Relaxed surfaces of AgAlTe2 (Pmc21)

Miller indices refer to the conventional cell with roughly a = 4.4 Å, b = 7.7 Å, c = 7.3 Å. A slab's termination, or an adsorbate's site, needn't be the most stable one. Unless it was free, the lattice is the bulk crystal's, which may come from another functional.

A (010) slab (4 Ag, 4 Al and 8 Te atoms), relaxed in r2SCAN:
16
Lattice="4.2936 0 0 0 7.3252 0 0 0 27.4058" pbc="T T F"
Te 0 4.394 7.044
Ag 0 6.936 7.898
Al 2.147 3.818 8.503
Te 2.147 1.143 8.655
Te 2.147 4.793 10.933
Al 2.147 0.109 11.052
Ag 0 3.628 12.288
Te 0 0.868 12.428
Te 0 4.531 14.978
Ag 0 7.291 15.117
Al 2.147 3.771 16.354
Te 2.147 1.13 16.473
Te 2.147 4.806 18.751
Al 2.147 0.155 18.903
Ag 0 3.274 19.508
Te 0 0.731 20.362

A (130) slab (10 Ag, 10 Al and 20 Te atoms), relaxed in r2SCAN with the first 16 atoms held:
40
Lattice="7.3252 0 0 0 15.0665 0 0 0 25.5189" pbc="T T F"
Te 4.733 13.842 11.539
Te 0.817 1.346 11.637
Ag 3.581 1.319 11.593
Al 0.048 13.866 11.578
Te 4.479 6.379 11.655
Ag 7.243 6.406 11.699
Al 3.71 8.926 11.714
Te 1.07 8.95 11.753
Al 0.048 10.195 13.805
Te 4.733 10.171 13.766
Ag 3.581 12.715 13.82
Te 4.479 2.708 13.882
Ag 7.243 2.735 13.926
Al 3.71 5.255 13.941
Te 0.817 12.742 13.864
Te 1.07 5.279 13.98
Te 1.101 1.547 7.234
Te 4.394 13.665 7.255
Ag 6.958 14.397 7.818
Al 3.383 0.798 8.159
Te 4.729 2.661 9.245
Te 0.526 5.174 9.271
Te 4.358 9.917 9.339
Al 0.108 2.671 9.426
Al 3.756 12.465 9.542
Te 1.077 12.686 9.476
Ag 3.048 4.718 9.981
Ag 6.912 10.451 10.002
Ag 3.249 8.67 15.517
Ag 6.711 14.403 15.538
Te 4.74 6.435 16.043
Al 0.093 6.656 15.977
Al 3.771 1.383 16.093
Te 0.695 9.204 16.18
Te 4.188 13.947 16.248
Te 1.066 1.394 16.274
Al 7.045 3.257 17.36
Ag 3.295 4.724 17.701
Te 4.763 2.507 18.285
Te 0.731 5.456 18.264
